Relaxed surfaces of Y6FeBi2 (P-62m)

Miller indices refer to the conventional cell with roughly a = 8.3 Å, c = 4.2 Å. A slab's termination, or an adsorbate's site, needn't be the most stable one. Unless it was free, the lattice is the bulk crystal's, which may come from another functional.

A (11-20) slab (16 Bi, 8 Fe and 48 Y atoms, net moment 0.1 μB), relaxed in r2SCAN with the first 32 atoms held:
72
Lattice="4.2449 0 0 0 28.9604 0 0 0 30.7397" pbc="T T F"
Y 0 4.331 12.087
Y 0 10.131 12.064
Y 0 18.811 12.087
Y 0 24.612 12.064
Y 0 14.473 12.921
Y 0 28.954 12.921
Bi 2.122 12.079 13.73
Bi 2.122 26.559 13.73
Bi 2.122 2.399 13.767
Fe 0 7.2 13.811
Bi 2.122 16.879 13.767
Fe 0 21.68 13.811
Y 2.122 5.509 14.748
Y 2.122 8.948 14.706
Y 2.122 19.989 14.748
Y 2.122 23.429 14.706
Y 2.122 14.471 15.992
Y 2.122 28.952 15.992
Y 0 11.589 16.235
Y 0 26.069 16.235
Y 0 2.91 16.258
Y 0 17.39 16.258
Y 0 7.247 17.092
Y 0 21.727 17.092
Bi 2.122 4.842 17.938
Bi 2.122 9.641 17.901
Bi 2.122 19.322 17.938
Bi 2.122 24.121 17.901
Fe 0 0.041 17.982
Fe 0 14.521 17.982
Y 2.122 12.772 18.877
Y 2.122 27.252 18.877
Y 2.122 0.005 7.491
Y 2.122 14.486 7.491
Y 0 11.622 8.145
Y 0 26.102 8.145
Y 0 2.891 8.199
Y 0 17.371 8.199
Y 0 7.247 9.136
Y 0 21.728 9.136
Fe 0 14.476 9.417
Fe 0 28.956 9.417
Bi 2.122 4.922 9.509
Bi 2.122 9.581 9.493
Bi 2.122 19.402 9.509
Bi 2.122 24.061 9.493
Y 2.122 1.672 10.525
Y 2.122 12.806 10.525
Y 2.122 16.153 10.525
Y 2.122 27.287 10.525
Y 2.122 7.235 11.872
Y 2.122 21.715 11.872
Y 2.122 1.714 18.939
Y 2.122 16.194 18.939
Y 2.122 7.243 20.138
Y 2.122 21.723 20.138
Y 0 10.143 20.43
Y 0 24.623 20.43
Y 0 4.331 20.476
Y 0 18.811 20.476
Y 0 14.46 21.359
Y 0 28.941 21.359
Fe 0 7.158 21.991
Bi 2.122 12.042 22.012
Fe 0 21.638 21.991
Bi 2.122 26.522 22.012
Bi 2.122 2.412 22.062
Bi 2.122 16.892 22.062
Y 2.122 5.481 23.137
Y 2.122 8.953 23.077
Y 2.122 19.961 23.137
Y 2.122 23.433 23.077

A (10-10) slab (8 Bi, 4 Fe and 24 Y atoms, net moment 0.2 μB), relaxed in r2SCAN:
36
Lattice="4.2449 0 0 0 8.342 0 0 0 42.8394" pbc="T T F"
Y 0 6.46 7.886
Bi 2.122 4.154 8.29
Y 2.122 1.001 8.68
Fe 0 0.034 10.384
Y 0 3.337 10.581
Y 2.122 6.424 10.622
Y 2.122 0.942 12.191
Bi 2.122 4.144 12.984
Y 0 6.666 13.477
Y 0 2.487 14.9
Bi 2.122 0.002 15.385
Y 2.122 5.143 16.096
Y 2.122 2.251 17.793
Fe 0 4.233 17.846
Y 0 7.532 17.784
Y 2.122 5.188 19.526
Bi 2.122 0.033 20.2
Y 0 2.526 20.705
Y 0 6.697 22.134
Bi 2.122 4.204 22.639
Y 2.122 1.017 23.313
Fe 0 0.062 24.994
Y 2.122 6.422 25.047
Y 0 3.361 25.056
Y 2.122 0.972 26.743
Bi 2.122 4.173 27.454
Y 0 6.658 27.94
Y 0 2.495 29.362
Bi 2.122 8.315 29.856
Y 2.122 5.113 30.648
Y 2.122 2.253 32.218
Y 0 7.508 32.259
Fe 0 4.205 32.455
Y 2.122 5.172 34.159
Bi 2.122 8.325 34.55
Y 0 2.289 34.953

A (21-30) slab (16 Bi, 8 Fe and 48 Y atoms, net moment 2.3 μB), relaxed in r2SCAN with the first 24 atoms held:
72
Lattice="4.2449 0 0 0 44.1828 0 0 0 26.9684" pbc="T T F"
Fe 0 18.966 11.664
Fe 0 41.058 11.664
Bi 2.122 1.537 12.589
Bi 2.122 23.629 12.589
Y 0 15.726 12.734
Y 0 37.817 12.734
Y 2.122 9.547 13.118
Y 2.122 31.639 13.118
Bi 2.122 6.289 13.477
Bi 2.122 28.38 13.477
Y 2.122 18.496 13.572
Y 2.122 40.587 13.572
Y 2.122 12.84 13.725
Y 2.122 34.931 13.725
Y 0 3.753 13.835
Y 0 25.845 13.835
Y 0 21.413 13.85
Y 0 43.504 13.85
Fe 0 11.018 14.459
Fe 0 33.109 14.459
Bi 2.122 15.707 15.297
Bi 2.122 37.799 15.297
Y 0 7.835 15.496
Y 0 29.926 15.496
Y 2.122 3.341 7.674
Y 2.122 25.432 7.674
Bi 2.122 0.148 8.128
Bi 2.122 22.24 8.128
Y 2.122 6.719 8.252
Y 2.122 28.811 8.252
Y 0 19.925 8.594
Y 0 42.016 8.594
Fe 0 4.886 9.091
Fe 0 26.978 9.091
Bi 2.122 9.471 9.899
Bi 2.122 31.563 9.899
Y 0 1.641 10.055
Y 0 23.732 10.055
Y 2.122 17.4 10.319
Y 2.122 39.491 10.319
Bi 2.122 14.163 10.815
Bi 2.122 36.255 10.815
Y 2.122 4.382 10.879
Y 2.122 26.473 10.879
Y 0 11.683 10.959
Y 0 33.774 10.959
Y 0 7.297 11.098
Y 2.122 20.802 11.096
Y 0 29.388 11.098
Y 2.122 42.893 11.096
Y 2.122 1.628 15.878
Y 2.122 23.719 15.878
Y 0 17.956 16.21
Y 0 40.047 16.21
Y 0 13.524 16.342
Bi 2.122 20.315 16.314
Y 0 35.615 16.342
Bi 2.122 42.406 16.314
Y 2.122 10.645 16.448
Y 2.122 32.737 16.448
Y 2.122 4.89 16.452
Y 2.122 26.981 16.452
Fe 0 3.097 17.241
Fe 0 25.188 17.241
Bi 2.122 7.804 17.926
Bi 2.122 29.896 17.926
Y 0 22.072 17.96
Y 0 44.163 17.96
Y 0 5.734 19.036
Y 0 27.826 19.036
Y 2.122 2.709 19.12
Y 2.122 24.801 19.12

A (0001) slab (24 Bi, 12 Fe and 72 Y atoms, net moment 1.5 μB), relaxed in r2SCAN with the first 36 atoms held:
108
Lattice="8.342 0 0 0 28.9604 0 0 0 25.9121" pbc="T T F"
Y 6.405 0.009 11.895
Y 0.948 1.708 11.895
Bi 4.143 2.401 11.895
Bi 8.314 4.839 11.895
Y 5.119 5.532 11.895
Y 2.234 7.231 11.895
Y 5.16 8.971 11.895
Bi 0.008 9.639 11.895
Bi 4.179 12.082 11.895
Y 0.989 12.749 11.895
Y 6.405 14.489 11.895
Y 0.948 16.188 11.895
Bi 4.143 16.881 11.895
Bi 8.314 19.319 11.895
Y 5.119 20.012 11.895
Y 2.234 21.711 11.895
Y 5.16 23.451 11.895
Bi 0.008 24.119 11.895
Bi 4.179 26.562 11.895
Y 0.989 27.229 11.895
Y 3.333 0.007 14.017
Y 6.648 2.891 14.017
Y 2.477 4.349 14.017
Y 7.504 7.233 14.017
Fe 4.223 7.281 14.017
Y 2.499 10.15 14.017
Y 6.67 11.571 14.017
Fe 0.052 14.44 14.017
Y 3.333 14.487 14.017
Y 6.648 17.372 14.017
Y 2.477 18.829 14.017
Y 7.504 21.713 14.017
Fe 4.223 21.761 14.017
Y 2.499 24.63 14.017
Y 6.67 26.051 14.017
Fe 0.052 28.92 14.017
Y 6.226 0.005 7.705
Y 1.047 1.842 7.701
Bi 4.161 2.412 7.687
Bi 8.332 4.828 7.687
Y 5.218 5.398 7.701
Y 2.055 7.235 7.705
Y 5.233 9.08 7.681
Bi 0.005 9.652 7.679
Bi 4.176 12.068 7.679
Y 1.062 12.641 7.681
Y 6.226 14.485 7.705
Y 1.047 16.323 7.701
Bi 4.161 16.892 7.687
Bi 8.332 19.308 7.687
Y 5.218 19.878 7.701
Y 2.055 21.715 7.705
Y 5.233 23.56 7.681
Bi 0.005 24.133 7.679
Bi 4.176 26.548 7.679
Y 1.062 27.121 7.681
Fe 4.183 7.26 9.624
Fe 0.012 14.461 9.624
Fe 4.183 21.74 9.624
Fe 0.012 28.941 9.624
Y 3.304 0.001 9.818
Y 6.665 2.883 9.833
Y 2.494 4.357 9.833
Y 7.475 7.239 9.818
Y 2.521 10.111 9.813
Y 6.692 11.609 9.813
Y 3.304 14.481 9.818
Y 6.665 17.363 9.833
Y 2.494 18.837 9.833
Y 7.475 21.72 9.818
Y 2.521 24.592 9.813
Y 6.692 26.089 9.813
Y 6.271 -0.003 15.917
Y 1.035 1.821 15.924
Y 5.206 5.419 15.924
Y 2.1 7.243 15.917
Y 6.271 14.478 15.917
Y 1.035 16.302 15.924
Y 5.206 19.899 15.924
Y 2.1 21.723 15.917
Y 5.228 9.077 15.964
Y 1.057 12.644 15.964
Y 5.228 23.557 15.964
Y 1.057 27.124 15.964
Bi 4.17 2.406 16.584
Bi 8.341 4.834 16.584
Bi 0.01 9.646 16.625
Bi 4.181 12.075 16.625
Bi 4.17 16.886 16.584
Bi 8.341 19.314 16.584
Bi 0.01 24.126 16.625
Bi 4.181 26.555 16.625
Fe 0.02 0.014 17.506
Fe 4.191 7.226 17.506
Fe 0.02 14.495 17.506
Fe 4.191 21.706 17.506
Y 2.458 0.032 18.412
Y 7.116 2.114 18.403
Y 2.945 5.126 18.403
Y 6.629 7.208 18.412
Y 2.458 14.513 18.412
Y 7.116 16.594 18.403
Y 2.945 19.606 18.403
Y 6.629 21.688 18.412
Y 2.976 9.248 18.48
Y 7.147 12.473 18.48
Y 2.976 23.728 18.48
Y 7.147 26.953 18.48
